Relaxed surfaces of Hf2ON2 (P1)

Miller indices refer to the conventional cell with roughly a = 8.7 Å, b = 8.7 Å, c = 8.7 Å, alpha = 109.3°, beta = 109.5°, gamma = 109.4°. A slab's termination, or an adsorbate's site, needn't be the most stable one. Unless it was free, the lattice is the bulk crystal's, which may come from another functional.

A (1-31) slab (64 Hf, 64 N and 32 O atoms), relaxed in r2SCAN+rVV10 with the first 74 atoms held:
160
Lattice="14.1647 0 0 7.0345 12.307 0 0 0 25.7379" pbc="T T F"
N 11.121 3.695 10.633
O 3.933 4.275 10.687
O 14.087 9.993 10.656
N 12.546 1.118 10.772
O 5.431 6.666 10.818
N 11.218 10.098 10.804
N 5.774 0.666 10.938
N 9.194 1.105 10.922
N 7.138 3.886 10.902
Hf 5.414 2.738 11.203
Hf 1.99 3.212 11.226
Hf 9.151 3.184 11.207
Hf 11.177 5.813 11.242
Hf 16.017 8.978 11.228
Hf 14.696 12.022 11.263
Hf 7.434 5.889 11.368
Hf 14.365 5.908 11.419
Hf 10.961 12.12 11.404
Hf 17.953 12.127 11.35
Hf 0.002 0 11.62
Hf 12.92 3.048 11.588
Hf 5.539 8.824 11.647
Hf 12.594 8.756 11.614
Hf 9.394 9.18 11.61
Hf 3.553 6.126 11.685
O 7.566 8.048 11.902
N 19.64 10.883 11.902
O 8.932 11.318 11.864
O 3.515 1.897 12.006
N 9.284 5.251 12.085
N 17.736 8.236 12.142
N 16.349 10.828 12.073
N 14.806 1.989 12.205
N 10.772 7.708 12.166
N 16.053 4.983 12.437
O 14.569 7.917 12.424
N 12.757 5.076 12.452
O 9.06 2.762 13.286
N 5.771 2.921 13.296
N 14.318 12.298 13.291
O 7.019 5.904 13.549
N 11.089 11.912 13.526
O 11.031 0.186 13.58
O 12.529 2.576 13.711
N 4.151 6.009 13.697
N 12.514 9.336 13.665
N 5.742 8.883 13.831
N 9.161 9.323 13.815
N 7.105 12.104 13.795
Hf 4.11 1.724 14.135
Hf 8.95 4.888 14.121
Hf 19.547 10.956 14.096
Hf 9.119 11.402 14.1
Hf 16.122 11.429 14.119
Hf 7.629 7.932 14.156
Hf 10.886 8.037 14.243
Hf 7.298 1.819 14.312
Hf 14.532 1.8 14.261
Hf 18.059 8.031 14.297
Hf 5.527 4.667 14.507
Hf 12.636 4.735 14.54
Hf 16.492 5.091 14.503
Hf 14.134 8.218 14.513
Hf 12.888 11.265 14.481
Hf 10.65 2.037 14.578
O 14.664 3.959 14.795
N 12.572 6.794 14.795
O 16.03 7.229 14.757
O 17.647 10.114 14.898
N 2.217 1.161 14.978
N 10.669 4.146 15.035
N 9.282 6.739 14.966
N 3.705 3.619 15.059
N 14.773 10.206 15.098
N 7.399 8.108 7.478
O 9.055 11.1 7.593
N 19.809 11.074 7.581
O 14.253 1.796 7.835
N 18.114 7.863 7.813
N 14.25 7.982 7.895
O 11.002 8.258 7.909
N 11.148 1.918 7.984
N 12.831 4.833 7.977
N 5.421 5.15 8.038
N 16.252 5.139 8.032
O 12.571 10.797 8.103
Hf 16.249 7.238 8.343
Hf 7.277 9.999 8.277
Hf 14.679 3.824 8.389
Hf 12.535 6.873 8.365
Hf 1.742 0.683 8.484
Hf 5.821 7.153 8.528
Hf 9.049 7.439 8.471
Hf 18.36 9.854 8.475
Hf 12.585 0.573 8.593
Hf 11.095 3.87 8.587
Hf 3.798 4.073 8.611
Hf 14.39 9.864 8.608
Hf 10.629 10.232 8.713
Hf 9.488 0.986 8.833
Hf 7.027 4.147 8.818
O 14.709 12.19 8.834
Hf 5.568 0.54 8.89
N 5.503 2.569 8.933
O 8.92 3.18 8.883
O 10.573 5.936 9.133
N 2.263 2.592 9.218
N 16.294 9.393 9.226
N 3.615 0.057 9.298
N 17.792 11.808 9.314
N 7.756 6.069 9.357
N 5.754 9.134 9.561
N 8.948 9.119 9.563
O 7.48 12.01 9.591
N 14.341 4.09 10.399
O 16.114 6.852 10.405
N 12.854 7.013 10.387
N 8.981 0.888 15.328
O 7.525 3.814 15.319
N 5.699 1.006 15.36
O 8.994 10.982 16.116
N 7.298 8.251 16.188
N 19.877 11.086 16.171
O 14.056 1.866 16.357
N 18.191 7.804 16.365
O 11.047 8.412 16.388
N 5.417 5.213 16.508
O 12.518 10.764 16.534
N 11.25 1.976 16.553
N 16.266 5.297 16.741
N 14.08 8.033 16.749
N 12.86 4.741 16.82
Hf 12.407 6.855 16.832
Hf 14.785 3.818 16.901
Hf 16.249 7.408 16.868
Hf 1.901 0.829 17.129
Hf 3.834 3.834 17.107
Hf 10.825 3.994 17.059
Hf 14.572 10.109 17.113
Hf 12.639 0.425 17.249
Hf 9.029 7.319 17.155
Hf 18.213 9.933 17.198
Hf 10.488 10.322 17.247
Hf 9.403 0.985 17.347
Hf 5.913 7.246 17.286
Hf 5.567 0.734 17.4
Hf 7.079 4.166 17.351
Hf 7.276 10.032 17.45
O 10.628 5.993 17.639
O 9.007 3.086 17.716
O 14.556 12.23 17.742
N 3.682 0.008 17.842
N 2.151 2.739 17.756
N 5.567 2.751 17.82
N 16.281 9.308 17.761
N 7.591 6.06 17.949
N 17.857 11.971 17.92
O 7.346 12.134 18.088
N 5.645 9.1 18.237
N 9.087 9.176 18.162
